Relaxed structures from a DFT study of interstitial B at the Σ5 (210)[001] symmetric tilt grain boundary in CsCl-type RuAl

They can include metastable forms and reference structures, such as a clean host or a free molecule. Learned potentials proposed many of the starting structures, and made any amorphous part.

A periodic cell (Al102BRu102), relaxed in r2SCAN with the first 36 atoms held:
205
Lattice="8.9491 0 0 0 13.3405 0 0 0 23.1187" pbc="T T T"
Al 1.492 8.792 0.239
Al 4.475 8.792 0.239
Al 7.458 8.792 0.239
Ru 0 10.866 0.193
Ru 2.983 10.866 0.193
Ru 5.966 10.866 0.193
Al 1.492 2.019 0.323
Al 4.475 2.019 0.323
Al 7.458 2.019 0.323
Ru 0 4.009 0.529
Ru 2.983 4.009 0.529
Ru 5.966 4.009 0.529
Al 1.492 5.805 1.626
Al 4.475 5.805 1.626
Al 7.458 5.805 1.626
Al 1.492 12.457 1.63
Al 4.475 12.457 1.63
Al 7.458 12.457 1.63
Ru 0 7.885 1.984
Ru 2.983 7.885 1.984
Ru 5.966 7.885 1.984
Al 1.492 3.628 21.249
Al 4.475 3.628 21.249
Al 7.458 3.628 21.249
Ru 0 8.159 21.508
Ru 2.983 8.159 21.508
Ru 5.966 8.159 21.508
Ru 0 1.497 21.608
Ru 2.983 1.497 21.608
Ru 5.966 1.497 21.608
Al 1.492 12.789 22.153
Al 4.475 12.789 22.153
Al 7.458 12.789 22.153
Ru 1.492 6.187 22.344
Ru 4.475 6.187 22.344
Ru 7.458 6.187 22.344
Ru 0.001 1.17 2.05
Ru 2.983 1.17 2.049
Ru 5.966 1.168 2.048
Al 1.492 3.22 2.715
Al 4.474 3.219 2.715
Al 7.459 3.219 2.715
Al 1.492 9.862 2.72
Al 4.474 9.861 2.72
Al 7.459 9.861 2.72
Ru 0.001 11.792 3.447
Ru 2.983 11.792 3.447
Ru 5.966 11.793 3.445
Ru 0 5.165 3.47
Ru 2.983 5.165 3.47
Ru 5.966 5.162 3.469
Al 1.492 0.498 4.08
Al 4.473 0.497 4.08
Al 7.459 0.497 4.08
Al 1.492 7.182 4.072
Al 4.474 7.178 4.077
Al 7.458 7.177 4.077
Ru 0.001 2.493 4.71
Ru 2.982 2.493 4.71
Ru 5.966 2.491 4.705
Ru 0.002 9.155 4.695
Ru 2.982 9.155 4.695
Ru 5.966 9.151 4.691
Al 1.492 4.452 5.465
Al 4.471 4.455 5.463
Al 7.461 4.455 5.463
Al 1.492 11.094 5.489
Al 4.484 11.096 5.48
Al 7.449 11.095 5.48
Ru 0.001 13.117 6.043
Ru 2.983 13.118 6.043
Ru 5.967 13.122 6.044
Ru 0.009 6.482 6.089
Ru 2.974 6.482 6.089
Ru 5.966 6.474 6.09
Al 1.492 1.804 6.688
Al 4.469 1.809 6.678
Al 7.463 1.809 6.678
Al 1.492 8.489 6.671
Al 4.48 8.473 6.651
Al 7.451 8.473 6.65
Ru 0.003 3.79 7.468
Ru 2.979 3.79 7.468
Ru 5.966 3.782 7.456
Ru 3.006 10.384 7.485
Ru 5.966 10.358 7.513
Ru 8.926 10.384 7.484
Al 4.452 5.765 8.041
Al 7.481 5.765 8.041
Al 1.492 12.44 7.995
Al 4.479 12.449 7.989
Al 7.454 12.449 7.989
Al 1.492 5.77 8.062
Ru 2.99 1.113 8.673
Ru 5.966 1.13 8.659
Ru 8.942 1.113 8.673
Ru 3.007 7.779 8.736
Ru 8.924 7.779 8.734
Ru 5.966 7.758 8.757
Al 1.492 3.037 9.418
Al 4.456 3.054 9.437
Al 7.476 3.054 9.437
Al 1.492 9.807 9.491
Al 4.474 9.674 9.66
Al 7.458 9.674 9.659
Ru 5.967 5.148 10.019
Ru 2.999 11.794 10.015
Ru 5.966 11.76 9.991
Ru 8.933 11.793 10.015
Ru 0.072 5.189 10.185
Ru 2.913 5.189 10.185
Al 1.491 0.437 10.521
Al 4.525 0.44 10.52
Al 7.408 0.44 10.52
Ru 1.49 7.478 10.697
Ru 4.54 7.186 10.78
Ru 7.393 7.185 10.779
Ru 3.038 2.178 11.575
Ru 8.893 2.179 11.575
Ru 5.966 2.325 11.608
Al 4.5 4.357 11.847
Al 7.432 4.357 11.848
B 1.492 5.925 11.865
Al 1.492 11.309 11.855
Al 4.495 11.314 11.87
Al 7.437 11.314 11.87
Al 1.492 3.913 11.951
Ru 2.99 9.342 12.076
Ru 5.966 9.327 12.11
Ru 8.942 9.342 12.075
Al 1.491 0.897 13.174
Al 4.506 0.867 13.182
Al 7.425 0.868 13.182
Al 4.478 7.541 13.19
Al 7.455 7.54 13.19
Al 1.492 7.617 13.197
Ru 0.038 5.428 13.457
Ru 2.945 5.429 13.456
Ru 5.966 5.456 13.531
Ru 2.986 12.188 13.585
Ru 5.966 12.16 13.622
Ru 8.946 12.187 13.585
Al 4.471 10.135 14.279
Al 7.46 10.135 14.28
Al 1.491 10.156 14.275
Al 4.475 3.493 14.398
Al 7.457 3.493 14.398
Al 1.492 3.499 14.518
Ru 2.99 1.532 15.031
Ru 5.965 1.536 15.042
Ru 8.942 1.532 15.031
Ru 2.986 8.186 15.022
Ru 5.966 8.186 15.029
Ru 8.946 8.186 15.022
Al 1.492 6.155 15.614
Al 4.478 6.156 15.616
Al 7.454 6.156 15.616
Al 1.491 12.842 15.644
Al 4.472 12.839 15.655
Al 7.46 12.839 15.655
Ru 2.995 4.207 16.332
Ru 5.966 4.193 16.317
Ru 8.938 4.207 16.332
Ru 0 10.854 16.263
Ru 2.983 10.854 16.263
Ru 5.966 10.853 16.273
Al 1.492 8.888 17.013
Al 4.476 8.889 17.017
Al 7.457 8.888 17.017
Al 1.492 2.237 17.092
Al 4.474 2.237 17.092
Al 7.458 2.237 17.092
Ru 0 0.209 17.639
Ru 2.982 0.209 17.639
Ru 5.966 0.209 17.641
Ru 0 6.847 17.611
Ru 2.984 6.847 17.611
Ru 5.966 6.845 17.616
Al 1.492 4.862 18.294
Al 4.483 4.86 18.296
Al 7.449 4.86 18.296
Al 1.491 11.527 18.257
Al 4.473 11.527 18.26
Al 7.459 11.527 18.26
Ru 0.001 9.552 19.001
Ru 2.983 9.552 19.001
Ru 5.966 9.552 19.005
Ru 0 2.945 19.12
Ru 2.985 2.944 19.12
Ru 5.967 2.94 19.121
Al 1.492 7.527 19.526
Al 4.473 7.527 19.527
Al 7.459 7.527 19.527
Al 1.492 0.861 19.597
Al 4.473 0.859 19.598
Al 7.459 0.859 19.598
Ru 0.001 12.175 20.286
Ru 2.983 12.176 20.286
Ru 5.967 12.175 20.286
Ru 0.001 5.559 20.369
Ru 2.983 5.559 20.369
Ru 5.966 5.559 20.371
Al 1.492 10.258 21.024
Al 4.474 10.258 21.024
Al 7.459 10.258 21.024

A periodic cell (Al102BRu102), relaxed in r2SCAN with the first 36 atoms held:
205
Lattice="8.9491 0 0 0 13.3405 0 0 0 23.1187" pbc="T T T"
Al 1.492 8.792 0.239
Al 4.475 8.792 0.239
Al 7.458 8.792 0.239
Ru 0 10.866 0.193
Ru 2.983 10.866 0.193
Ru 5.966 10.866 0.193
Al 1.492 2.019 0.323
Al 4.475 2.019 0.323
Al 7.458 2.019 0.323
Ru 0 4.009 0.529
Ru 2.983 4.009 0.529
Ru 5.966 4.009 0.529
Al 1.492 5.805 1.626
Al 4.475 5.805 1.626
Al 7.458 5.805 1.626
Al 1.492 12.457 1.63
Al 4.475 12.457 1.63
Al 7.458 12.457 1.63
Ru 0 7.885 1.984
Ru 2.983 7.885 1.984
Ru 5.966 7.885 1.984
Al 1.492 3.628 21.249
Al 4.475 3.628 21.249
Al 7.458 3.628 21.249
Ru 0 8.159 21.508
Ru 2.983 8.159 21.508
Ru 5.966 8.159 21.508
Ru 0 1.497 21.608
Ru 2.983 1.497 21.608
Ru 5.966 1.497 21.608
Al 1.492 12.789 22.153
Al 4.475 12.789 22.153
Al 7.458 12.789 22.153
Ru 1.492 6.187 22.344
Ru 4.475 6.187 22.344
Ru 7.458 6.187 22.344
Ru 0 1.168 2.052
Ru 2.983 1.167 2.051
Ru 5.967 1.167 2.051
Al 1.49 3.219 2.714
Al 4.475 3.218 2.713
Al 7.459 3.219 2.714
Al 1.49 9.862 2.733
Al 4.475 9.858 2.742
Al 7.459 9.862 2.732
Ru 0.001 5.17 3.467
Ru 2.984 5.166 3.464
Ru 5.966 5.166 3.464
Ru 0.001 11.797 3.459
Ru 2.983 11.797 3.46
Ru 5.967 11.797 3.46
Al 1.491 0.493 4.093
Al 4.475 0.493 4.092
Al 7.459 0.493 4.093
Al 1.488 7.202 4.056
Al 4.475 7.202 4.061
Al 7.462 7.202 4.056
Ru 0 2.49 4.709
Ru 2.984 2.489 4.705
Ru 5.966 2.489 4.705
Ru 0.001 9.17 4.723
Ru 2.974 9.169 4.72
Ru 5.977 9.169 4.72
Al 4.475 4.458 5.446
Al 1.485 4.457 5.45
Al 7.464 4.457 5.45
Al 1.49 11.114 5.516
Al 4.475 11.111 5.507
Al 7.46 11.113 5.516
Ru 2.968 6.503 6.045
Ru 5.981 6.503 6.045
Ru 0 6.505 6.061
Ru 0.001 13.136 6.074
Ru 2.985 13.134 6.073
Ru 5.965 13.134 6.073
Al 1.489 1.819 6.699
Al 4.475 1.817 6.701
Al 7.461 1.819 6.699
Al 1.46 8.5 6.72
Al 4.475 8.494 6.661
Al 7.49 8.499 6.72
Ru 0 3.801 7.449
Ru 2.975 3.793 7.433
Ru 5.974 3.793 7.434
Ru 0 10.42 7.54
Ru 2.991 10.401 7.536
Ru 5.958 10.401 7.536
Al 4.475 5.804 7.921
Al 1.463 5.833 7.99
Al 7.486 5.833 7.991
Al 1.496 12.476 8.031
Al 4.476 12.483 8.037
Al 7.454 12.476 8.031
Ru 0.001 1.154 8.721
Ru 2.974 1.158 8.721
Ru 5.976 1.159 8.721
Ru 3.018 7.786 8.721
Ru 5.932 7.785 8.722
Ru 0 7.802 8.918
Al 4.475 3.04 9.443
Al 1.463 3.082 9.463
Al 7.487 3.082 9.463
Al 1.529 9.71 9.651
Al 4.475 9.714 9.683
Al 7.421 9.709 9.652
Ru 3.012 5.141 9.91
Ru 5.938 5.141 9.91
Ru 0.001 5.242 10.027
Ru 0.001 11.825 10.04
Ru 2.979 11.835 10.047
Ru 5.971 11.834 10.048
Al 1.482 0.535 10.593
Al 4.475 0.534 10.582
Al 7.468 0.535 10.593
Ru 4.474 7.127 10.734
Ru 1.804 7.159 10.821
Ru 7.145 7.157 10.822
Ru 2.983 2.436 11.731
Ru 5.965 2.437 11.732
Ru 0 2.465 11.748
B 0.001 6.856 11.705
Al 1.533 4.513 11.801
Al 4.475 4.508 11.795
Al 7.417 4.513 11.8
Al 1.477 11.295 11.877
Al 4.475 11.345 11.882
Al 7.473 11.295 11.877
Ru 0.001 9.206 11.965
Ru 2.996 9.36 12.116
Ru 5.954 9.36 12.116
Al 1.486 0.876 13.19
Al 4.475 0.871 13.188
Al 7.462 0.875 13.19
Al 4.475 7.541 13.17
Al 1.55 7.55 13.228
Al 7.4 7.551 13.229
Ru 0 5.477 13.52
Ru 2.994 5.457 13.544
Ru 5.956 5.457 13.543
Ru 0 12.151 13.614
Ru 2.973 12.169 13.608
Ru 5.977 12.169 13.608
Al 1.492 3.476 14.306
Al 4.475 3.476 14.312
Al 7.457 3.476 14.305
Al 1.508 10.12 14.287
Al 4.475 10.136 14.284
Al 7.441 10.12 14.287
Ru -0.001 1.535 15.022
Ru 2.983 1.538 15.023
Ru 5.965 1.537 15.024
Ru 0 8.178 15.018
Ru 2.999 8.177 15.049
Ru 5.95 8.177 15.049
Al 1.49 6.137 15.623
Al 4.475 6.131 15.626
Al 7.46 6.137 15.623
Al 1.493 12.844 15.659
Al 4.475 12.841 15.651
Al 7.455 12.844 15.659
Ru 0 4.166 16.29
Ru 2.979 4.169 16.285
Ru 5.971 4.17 16.285
Ru 0 10.849 16.264
Ru 2.985 10.851 16.277
Ru 5.964 10.851 16.277
Al 1.488 8.88 17.015
Al 4.475 8.885 17.033
Al 7.462 8.88 17.015
Al 1.492 2.225 17.082
Al 4.475 2.229 17.083
Al 7.457 2.225 17.083
Ru 0 0.205 17.64
Ru 2.985 0.204 17.639
Ru 5.964 0.204 17.639
Ru 0.001 6.831 17.613
Ru 2.983 6.831 17.616
Ru 5.967 6.832 17.616
Al 1.493 4.843 18.267
Al 4.475 4.842 18.264
Al 7.457 4.843 18.268
Al 1.49 11.521 18.262
Al 4.475 11.521 18.267
Al 7.46 11.521 18.262
Ru 0 9.543 19.002
Ru 2.98 9.544 19.006
Ru 5.97 9.544 19.006
Ru 0 2.937 19.114
Ru 2.983 2.939 19.114
Ru 5.967 2.938 19.114
Al 1.491 7.517 19.528
Al 4.475 7.518 19.529
Al 7.459 7.517 19.528
Al 1.492 0.857 19.598
Al 4.475 0.857 19.598
Al 7.457 0.857 19.598
Ru 0 12.173 20.287
Ru 2.983 12.173 20.287
Ru 5.967 12.173 20.287
Ru 0.001 5.552 20.365
Ru 2.984 5.552 20.365
Ru 5.966 5.552 20.365
Al 1.49 10.257 21.025
Al 4.475 10.257 21.024
Al 7.459 10.257 21.025

A slab (Al102BRu102, net moment 1 μB), relaxed in r2SCAN with the first 36 atoms held:
205
Lattice="8.9491 0 0 0 13.3405 0 0 0 34.93" pbc="T T F"
Al 1.495 3.651 14.6
Al 4.478 3.651 14.6
Al 7.461 3.651 14.6
Ru 0.003 8.196 14.879
Ru 2.986 8.196 14.879
Ru 5.969 8.196 14.879
Ru 0.003 1.522 14.97
Ru 2.986 1.522 14.97
Ru 5.969 1.522 14.97
Al 1.495 12.817 15.51
Al 4.478 12.817 15.51
Al 7.461 12.817 15.51
Ru 1.495 6.225 15.707
Ru 4.478 6.225 15.707
Ru 7.461 6.225 15.707
Ru 0.003 10.901 16.637
Ru 2.986 10.901 16.637
Ru 5.969 10.901 16.637
Al 1.495 8.833 16.731
Al 4.478 8.833 16.731
Al 7.461 8.833 16.731
Al 1.495 2.046 16.805
Al 4.478 2.046 16.805
Al 7.461 2.046 16.805
Ru 0.003 4.036 16.999
Ru 2.986 4.036 16.999
Ru 5.969 4.036 16.999
Al 1.495 5.83 18.106
Al 4.478 5.83 18.106
Al 7.461 5.83 18.106
Al 1.495 12.474 18.094
Al 4.478 12.474 18.094
Al 7.461 12.474 18.094
Ru 0.003 7.904 18.471
Ru 2.986 7.904 18.471
Ru 5.969 7.904 18.471
Al 1.495 0.699 6.54
Al 4.478 0.699 6.54
Al 7.46 0.699 6.54
Al 1.495 7.336 6.501
Al 4.478 7.336 6.501
Al 7.461 7.336 6.501
Ru 0.003 5.449 7.019
Ru 2.986 5.449 7.019
Ru 5.969 5.449 7.019
Ru 0.003 12.149 7.021
Ru 2.986 12.149 7.021
Ru 5.969 12.149 7.021
Al 1.495 3.527 7.737
Al 4.478 3.527 7.737
Al 7.461 3.527 7.737
Al 1.495 10.203 7.707
Al 4.478 10.204 7.707
Al 7.461 10.203 7.707
Ru 0.003 1.567 8.327
Ru 2.986 1.567 8.327
Ru 5.969 1.567 8.327
Ru 0.003 8.225 8.272
Ru 2.986 8.225 8.272
Ru 5.969 8.225 8.272
Al 1.495 6.177 9.002
Al 4.478 6.177 9.002
Al 7.461 6.177 9.002
Al 1.495 12.86 9.025
Al 4.478 12.86 9.025
Al 7.461 12.86 9.025
Ru 0.003 4.186 9.703
Ru 2.986 4.186 9.703
Ru 5.969 4.186 9.703
Ru 0.003 10.868 9.675
Ru 2.986 10.868 9.675
Ru 5.969 10.868 9.675
Al 1.495 8.878 10.322
Al 4.478 8.878 10.322
Al 7.461 8.878 10.322
Al 1.495 2.233 10.421
Al 4.478 2.233 10.421
Al 7.461 2.233 10.421
Ru 0.004 0.225 11
Ru 2.986 0.225 11
Ru 5.97 0.225 11
Ru 0.004 6.862 10.974
Ru 2.987 6.862 10.974
Ru 5.97 6.862 10.974
Al 1.495 4.878 11.65
Al 4.478 4.878 11.65
Al 7.461 4.878 11.65
Al 1.495 11.549 11.641
Al 4.478 11.549 11.641
Al 7.461 11.549 11.641
Ru 0.004 9.561 12.336
Ru 2.986 9.561 12.336
Ru 5.97 9.561 12.336
Ru 0.004 2.964 12.468
Ru 2.987 2.963 12.469
Ru 5.97 2.963 12.469
Al 1.495 7.555 12.891
Al 4.478 7.555 12.891
Al 7.461 7.555 12.891
Al 1.495 0.893 12.957
Al 4.478 0.892 12.957
Al 7.461 0.893 12.957
Ru 0.003 12.207 13.645
Ru 2.986 12.207 13.644
Ru 5.969 12.207 13.644
Ru 0.004 5.592 13.73
Ru 2.986 5.592 13.73
Ru 5.97 5.592 13.73
Al 1.495 10.282 14.361
Al 4.478 10.282 14.361
Al 7.461 10.282 14.362
Ru 0.003 1.187 18.534
Ru 2.986 1.186 18.534
Ru 5.97 1.186 18.534
Al 1.495 3.239 19.198
Al 4.478 3.238 19.199
Al 7.46 3.238 19.198
Al 1.494 9.862 19.258
Al 4.478 9.858 19.266
Al 7.462 9.862 19.258
Ru 0.004 5.189 19.94
Ru 2.987 5.19 19.942
Ru 5.969 5.19 19.942
Ru 0.004 11.812 19.918
Ru 2.987 11.813 19.92
Ru 5.969 11.813 19.92
Al 1.495 0.5 20.579
Al 4.478 0.502 20.578
Al 7.462 0.5 20.579
Al 1.491 7.212 20.559
Al 4.479 7.215 20.559
Al 7.465 7.212 20.559
Ru 0.004 2.502 21.187
Ru 2.986 2.503 21.191
Ru 5.97 2.502 21.191
Ru 0.003 9.168 21.24
Ru 2.979 9.167 21.237
Ru 5.978 9.168 21.237
Al 1.491 4.486 21.907
Al 4.479 4.485 21.91
Al 7.465 4.486 21.907
Al 1.492 11.145 21.948
Al 4.478 11.143 21.947
Al 7.465 11.145 21.948
Ru 0.004 6.513 22.571
Ru 2.981 6.516 22.562
Ru 5.976 6.517 22.562
Ru 0.003 13.144 22.569
Ru 2.987 13.148 22.569
Ru 5.969 13.148 22.569
Al 1.487 1.824 23.185
Al 4.478 1.824 23.186
Al 7.47 1.824 23.185
Al 4.479 8.5 23.216
Al 1.472 8.488 23.261
Al 7.484 8.489 23.261
Ru 0.004 3.83 23.884
Ru 2.976 3.82 23.874
Ru 5.98 3.82 23.874
Ru 2.982 10.459 23.94
Ru 5.974 10.46 23.94
Ru 0.004 10.454 23.958
Al 4.479 5.824 24.473
Al 1.491 5.853 24.507
Al 7.466 5.853 24.507
Al 1.493 12.462 24.574
Al 4.478 12.475 24.578
Al 7.465 12.462 24.574
Ru 0.004 1.113 25.184
Ru 2.973 1.123 25.177
Ru 5.985 1.123 25.177
Ru 3.031 7.806 25.319
Ru 5.927 7.807 25.319
Ru 0.004 7.778 25.47
Al 4.479 3.033 25.8
Al 1.458 3.082 25.836
Al 7.5 3.083 25.836
Al 1.499 9.844 25.938
Al 7.458 9.844 25.937
Al 4.479 9.898 25.914
Ru 3.013 5.073 26.428
Ru 5.945 5.073 26.429
Ru 0.005 5.191 26.483
Ru 0.005 11.891 26.677
Ru 2.977 11.919 26.665
Ru 5.982 11.919 26.665
Al 1.484 0.581 27.2
Al 4.479 0.588 27.186
Al 7.475 0.581 27.201
Ru 4.478 7.092 27.319
Ru 1.833 7.049 27.445
Ru 7.125 7.048 27.446
Ru 2.978 2.589 27.831
Ru 5.98 2.589 27.83
Ru 0.005 2.586 27.88
Ru 0.004 9.015 27.921
Ru 3.048 9.167 27.901
Ru 5.911 9.166 27.9
B 0.004 6.755 28.129
Al 1.493 4.545 28.396
Al 4.479 4.509 28.376
Al 7.467 4.544 28.396
Al 1.479 11.016 28.426
Al 7.479 11.016 28.426
Al 4.48 11.147 28.445

A slab (Al102BRu102), relaxed in r2SCAN with the first 36 atoms held:
205
Lattice="8.9491 0 0 0 13.3405 0 0 0 34.93" pbc="T T F"
Al 1.495 3.651 14.6
Al 4.478 3.651 14.6
Al 7.461 3.651 14.6
Ru 0.003 8.196 14.879
Ru 2.986 8.196 14.879
Ru 5.969 8.196 14.879
Ru 0.003 1.522 14.97
Ru 2.986 1.522 14.97
Ru 5.969 1.522 14.97
Al 1.495 12.817 15.51
Al 4.478 12.817 15.51
Al 7.461 12.817 15.51
Ru 1.495 6.225 15.707
Ru 4.478 6.225 15.707
Ru 7.461 6.225 15.707
Ru 0.003 10.901 16.637
Ru 2.986 10.901 16.637
Ru 5.969 10.901 16.637
Al 1.495 8.833 16.731
Al 4.478 8.833 16.731
Al 7.461 8.833 16.731
Al 1.495 2.046 16.805
Al 4.478 2.046 16.805
Al 7.461 2.046 16.805
Ru 0.003 4.036 16.999
Ru 2.986 4.036 16.999
Ru 5.969 4.036 16.999
Al 1.495 5.83 18.106
Al 4.478 5.83 18.106
Al 7.461 5.83 18.106
Al 1.495 12.474 18.094
Al 4.478 12.474 18.094
Al 7.461 12.474 18.094
Ru 0.003 7.904 18.471
Ru 2.986 7.904 18.471
Ru 5.969 7.904 18.471
Al 1.494 0.699 6.54
Al 4.478 0.699 6.54
Al 7.461 0.699 6.54
Al 1.495 7.336 6.501
Al 4.478 7.336 6.501
Al 7.461 7.336 6.501
Ru 0.003 5.449 7.019
Ru 2.986 5.449 7.019
Ru 5.969 5.449 7.019
Ru 0.003 12.149 7.021
Ru 2.986 12.149 7.021
Ru 5.969 12.149 7.021
Al 1.495 3.527 7.738
Al 4.478 3.527 7.738
Al 7.461 3.527 7.738
Al 1.495 10.203 7.706
Al 4.478 10.204 7.706
Al 7.461 10.204 7.706
Ru 0.003 1.567 8.327
Ru 2.986 1.567 8.327
Ru 5.969 1.567 8.327
Ru 0.003 8.225 8.272
Ru 2.986 8.225 8.272
Ru 5.969 8.225 8.272
Al 1.495 6.177 9.002
Al 4.478 6.177 9.002
Al 7.461 6.177 9.002
Al 1.495 12.86 9.025
Al 4.478 12.86 9.025
Al 7.461 12.86 9.025
Ru 0.003 4.186 9.704
Ru 2.986 4.186 9.704
Ru 5.969 4.186 9.704
Ru 0.003 10.868 9.674
Ru 2.986 10.868 9.674
Ru 5.969 10.868 9.674
Al 1.495 8.878 10.322
Al 4.478 8.878 10.322
Al 7.461 8.878 10.322
Al 1.495 2.233 10.421
Al 4.478 2.233 10.421
Al 7.461 2.233 10.421
Ru 0.004 0.225 11
Ru 2.986 0.225 11
Ru 5.97 0.225 11
Ru 0.004 6.863 10.974
Ru 2.987 6.862 10.974
Ru 5.97 6.862 10.974
Al 1.495 4.878 11.65
Al 4.478 4.878 11.65
Al 7.461 4.878 11.65
Al 1.495 11.549 11.64
Al 4.478 11.549 11.64
Al 7.461 11.549 11.64
Ru 0.004 9.561 12.336
Ru 2.986 9.561 12.336
Ru 5.97 9.561 12.336
Ru 0.004 2.963 12.469
Ru 2.987 2.963 12.469
Ru 5.97 2.963 12.469
Al 1.495 7.555 12.891
Al 4.478 7.555 12.891
Al 7.461 7.555 12.891
Al 1.495 0.892 12.957
Al 4.478 0.892 12.957
Al 7.461 0.892 12.957
Ru 0.003 12.207 13.644
Ru 2.986 12.207 13.644
Ru 5.969 12.207 13.644
Ru 0.004 5.592 13.73
Ru 2.986 5.592 13.73
Ru 5.97 5.592 13.73
Al 1.495 10.282 14.361
Al 4.478 10.282 14.361
Al 7.461 10.282 14.361
Ru 0.003 1.187 18.533
Ru 2.986 1.187 18.533
Ru 5.969 1.187 18.534
Al 1.495 3.24 19.198
Al 4.478 3.24 19.198
Al 7.461 3.24 19.198
Al 1.495 9.862 19.254
Al 4.478 9.861 19.256
Al 7.461 9.861 19.256
Ru 0.003 5.191 19.944
Ru 2.987 5.191 19.944
Ru 5.97 5.192 19.945
Ru 0.004 11.813 19.916
Ru 2.986 11.813 19.916
Ru 5.97 11.813 19.917
Al 1.495 0.503 20.576
Al 4.477 0.502 20.577
Al 7.462 0.502 20.577
Al 1.495 7.209 20.563
Al 4.478 7.21 20.566
Al 7.462 7.21 20.566
Ru 0.003 2.505 21.189
Ru 2.987 2.505 21.189
Ru 5.97 2.505 21.189
Ru 0.006 9.167 21.231
Ru 2.984 9.167 21.231
Ru 5.97 9.169 21.23
Al 1.495 4.487 21.913
Al 4.478 4.488 21.914
Al 7.462 4.489 21.914
Al 1.495 11.144 21.945
Al 4.47 11.148 21.937
Al 7.47 11.148 21.937
Ru 0.008 6.514 22.577
Ru 2.983 6.513 22.577
Ru 5.97 6.519 22.582
Ru 0.006 13.147 22.567
Ru 2.983 13.148 22.567
Ru 5.969 13.149 22.565
Al 1.495 1.828 23.183
Al 4.475 1.827 23.183
Al 7.464 1.827 23.184
Al 1.495 8.489 23.245
Al 4.467 8.495 23.229
Al 7.472 8.494 23.229
Ru 0.006 3.823 23.887
Ru 2.984 3.823 23.886
Ru 5.97 3.821 23.882
Ru 0.007 10.451 23.944
Ru 2.983 10.451 23.944
Ru 5.97 10.464 23.912
Al 1.495 5.84 24.525
Al 4.47 5.832 24.508
Al 7.469 5.832 24.509
Al 1.495 12.459 24.577
Al 4.467 12.467 24.565
Al 7.473 12.467 24.565
Ru 0.01 1.116 25.174
Ru 2.981 1.116 25.174
Ru 5.97 1.115 25.167
Ru 5.97 7.796 25.349
Ru 0.002 7.794 25.397
Ru 2.989 7.794 25.396
Al 1.496 3.078 25.83
Al 4.48 3.055 25.825
Al 7.461 3.055 25.825
Al 1.496 9.848 25.933
Al 4.515 9.894 25.881
Al 7.425 9.894 25.881
Ru 3.007 5.114 26.487
Ru 5.97 5.096 26.465
Ru 8.933 5.114 26.487
Ru 5.971 11.939 26.643
Ru 0.012 11.883 26.681
Ru 2.98 11.883 26.68
Al 1.496 0.57 27.191
Al 4.457 0.57 27.182
Al 7.484 0.57 27.182
Ru 4.545 7.09 27.323
Ru 7.395 7.09 27.324
Ru 1.497 7.003 27.402
Ru 5.971 2.53 27.843
Ru 0.01 2.565 27.846
Ru 2.982 2.564 27.845
Ru 3.095 9.136 27.937
Ru 8.847 9.135 27.936
Ru 5.971 9.165 27.891
Al 1.496 4.508 28.4
Al 4.505 4.467 28.38
Al 7.436 4.468 28.38
Al 1.496 10.993 28.437
Al 4.516 11.121 28.44
Al 7.426 11.12 28.44
B 1.496 8.425 28.889
